Relaxed surfaces of Ga2SiSe (I-42d)

Miller indices refer to the conventional cell with roughly a = 5.7 Å, c = 11.6 Å. A slab's termination, or an adsorbate's site, needn't be the most stable one. Unless it was free, the lattice is the bulk crystal's, which may come from another functional.

A (110) slab (12 Ga, 6 Se and 6 Si atoms), relaxed in r2SCAN:
24
Lattice="7.0055 0 0 -2.4017 6.581 0 0 0 24.1936" pbc="T T F"
Si 2.488 3.275 6.633
Se 4.549 6.57 7.081
Ga 0.451 2.366 7.494
Ga 2.334 5.458 7.593
Ga 3.327 2.418 8.744
Se 5.735 3.328 9.036
Si 3.394 0.06 9.142
Ga -1.267 5.882 9.192
Se 2.233 3.366 11.001
Si 6.928 0.038 11.115
Ga 2.235 5.941 11.071
Ga -0.126 2.429 11.194
Ga -1.326 5.72 13
Ga 3.436 2.65 13.123
Si 5.727 3.329 13.079
Se 3.434 0.076 13.193
Ga -0.066 2.591 15.002
Si 2.193 3.35 15.051
Se 6.935 0.038 15.158
Ga 2.126 5.709 15.45
Ga 3.535 2.168 16.601
Ga -0.75 5.657 16.699
Se 5.75 3.28 17.113
Si 1.287 6.566 17.561

A (102) slab (24 Ga, 12 Se and 12 Si atoms), relaxed in r2SCAN:
48
Lattice="5.6791 0 0 0 16.1497 0 0 0 24.2484" pbc="T T F"
Si 2.969 10.112 6.616
Si 3.078 6.042 6.718
Se 2.835 14.179 7.022
Se 2.85 2.009 7.065
Ga 1.915 8.097 7.363
Ga 1.681 11.9 7.514
Ga 1.796 4.242 7.575
Ga 1.621 16.142 7.699
Ga 4.185 10.153 8.689
Ga 3.919 6.106 8.997
Si 5.566 12.08 9.039
Ga 4.332 14.112 9.035
Se 5.615 8.063 9.052
Si 5.507 0.02 9.203
Se 5.583 4.042 9.182
Ga 4.158 1.979 9.254
Se 2.763 10.095 11.01
Ga 1.331 0.142 11.093
Si 2.753 6.087 11.094
Ga 1.175 12.067 11.067
Se 2.738 14.142 11.074
Si 2.743 2.064 11.174
Ga 1.465 4.08 11.244
Ga 1.31 7.989 11.222
Ga 4.15 6.206 13.027
Ga 4.305 10.116 13.004
Si 5.582 12.132 13.075
Se 5.577 0.054 13.174
Ga 4.014 2.129 13.182
Se 5.602 4.101 13.238
Si 5.593 8.109 13.154
Ga 4.17 14.054 13.156
Ga 1.318 12.217 14.994
Si 2.667 14.176 15.046
Se 2.744 10.154 15.066
Ga 1.493 0.084 15.214
Si 2.727 2.116 15.21
Se 2.776 6.132 15.196
Ga 1.079 8.089 15.252
Ga 1.345 4.043 15.56
Ga 4.46 14.204 16.55
Ga 4.521 2.296 16.734
Ga 4.635 9.954 16.674
Ga 4.755 6.099 16.885
Se 5.675 0.017 17.226
Se 0.011 12.187 17.184
Si 0.238 8.154 17.531
Si 0.129 4.084 17.632

A (101) slab (12 Ga, 6 Se and 6 Si atoms), relaxed in r2SCAN with the first 10 atoms held:
24
Lattice="5.6791 0 0 -2.8395 6.4042 0 0 0 28.4389" pbc="T T F"
Ga -1.42 4.61 11.288
Se 0 2.627 12.06
Ga 4.108 0.711 12.697
Se 2.84 5.2 13.333
Ga 1.42 3.217 14.105
Si 2.84 1.368 14.606
Ga -1.268 5.857 15.242
Si 0 3.941 15.878
Ga 4.259 2.092 16.379
Se 0 0.109 17.151
Se 0.226 5.044 6.951
Ga -1.034 3.485 8.133
Se 0.056 1.293 8.164
Ga 1.424 5.801 8.919
Si 2.782 3.91 9.544
Ga 1.568 1.899 10.033
Si 2.869 0.032 10.783
Ga 1.276 4.627 17.759
Se 2.834 2.641 18.488
Ga 1.308 0.684 19.266
Si -0.107 5.175 19.675
Ga -0.972 2.976 20.125
Ga 1.512 6.337 20.882
Si 0.328 1.445 21.407

A (211) slab (20 Ga, 10 Se and 10 Si atoms), relaxed in r2SCAN with the first 14 atoms held:
40
Lattice="7.0055 0 0 0.0998 10.657 0 0 0 25.8968" pbc="T T F"
Ga 4.717 10.027 10.934
Si 5.904 5.339 11.31
Ga 3.639 6.06 11.487
Si 4.704 1.535 11.93
Ga 2.438 2.175 12.306
Se 3.603 8.387 12.55
Ga 1.214 9.19 12.992
Se 2.402 4.583 13.17
Ga 7.019 5.466 13.413
Si 1.201 0.778 13.789
Ga 5.941 1.499 13.967
Si 0.1 7.631 14.409
Ga 4.84 8.271 14.786
Se 5.904 3.826 15.029
Si 6.874 9.904 6.833
Se 6.125 7.597 7.508
Ga 4.959 0.482 7.787
Se 4.806 2.952 8.088
Ga 3.858 7.718 8.368
Si 3.392 9.933 8.906
Ga 1.074 10.436 8.889
Ga 2.727 3.791 8.984
Si 2.405 6.115 9.375
Ga 0.079 6.782 9.746
Se 1.138 2.212 9.962
Ga 5.795 3.099 10.487
Se 7.071 9.095 10.763
Se 4.698 0.018 15.585
Ga 3.581 4.667 15.587
Ga 2.276 0.845 15.923
Si 3.623 6.945 16.371
Ga 1.337 7.611 16.478
Si 2.293 3.078 16.88
Ga 6.99 3.642 17.504
Se 1.474 9.87 17.544
Ga 5.335 7.833 17.859
Ga 6.055 10.408 17.919
Se 0.131 6.181 18.221
Ga 4.037 2.576 18.362
Si 6.093 1.951 19.165

A (100) slab (32 Ga, 16 Se and 16 Si atoms), relaxed in r2SCAN:
64
Lattice="11.3582 0 0 0 11.4806 0 0 0 25.2982" pbc="T T F"
Ga 1.186 6.263 7.437
Ga 7.333 8.088 7.437
Ga 10.353 5.035 7.542
Ga 9.523 9.316 7.542
Se 4.859 3.643 8.328
Si 8.226 5.955 8.349
Si 0.292 8.396 8.349
Se 3.66 10.708 8.328
Se 11.245 2.884 8.365
Se 8.632 11.467 8.365
Si 3.15 5.359 8.595
Si 5.368 8.992 8.595
Ga 6.962 4.412 9.715
Ga 9.938 7.175 9.692
Ga 1.557 9.939 9.715
Ga 4.259 7.175 9.751
Ga 4.259 1.435 9.864
Ga 9.938 1.435 9.941
Ga 1.414 4.146 9.855
Ga 7.104 10.204 9.855
Si 8.412 2.944 11.07
Si 0.107 11.407 11.07
Si 5.723 0.109 11.233
Si 2.796 2.761 11.233
Se 11.327 5.698 11.256
Se 8.55 8.653 11.256
Se 5.637 5.83 11.363
Se 2.882 8.521 11.363
Ga 1.412 1.32 12.469
Ga 7.107 1.55 12.469
Ga 9.651 4.337 12.603
Ga 10.226 10.014 12.603
Ga 3.971 4.273 12.695
Ga 4.547 10.077 12.695
Ga 1.428 7.06 12.829
Ga 7.091 7.291 12.829
Se 8.561 0.09 13.935
Se 11.316 2.781 13.935
Se 5.648 2.913 14.042
Se 2.87 11.438 14.042
Si 8.475 5.85 14.065
Si 0.044 8.501 14.065
Si 2.733 5.666 14.228
Si 5.786 8.684 14.228
Ga 7.094 4.464 15.443
Ga 4.259 7.175 15.357
Ga 9.938 7.175 15.434
Ga 1.425 9.887 15.443
Ga 9.938 1.435 15.547
Ga 4.259 1.435 15.606
Ga 1.283 4.198 15.583
Ga 7.236 10.152 15.583
Si 8.83 3.252 16.703
Si 11.047 11.099 16.703
Si 5.971 0.215 16.949
Si 2.547 2.655 16.949
Se 5.566 5.727 16.934
Se 2.953 8.624 16.934
Se 10.538 4.968 16.97
Se 9.339 9.383 16.97
Ga 4.674 3.575 17.756
Ga 3.844 10.775 17.756
Ga 1.654 0.522 17.862
Ga 6.865 2.348 17.862
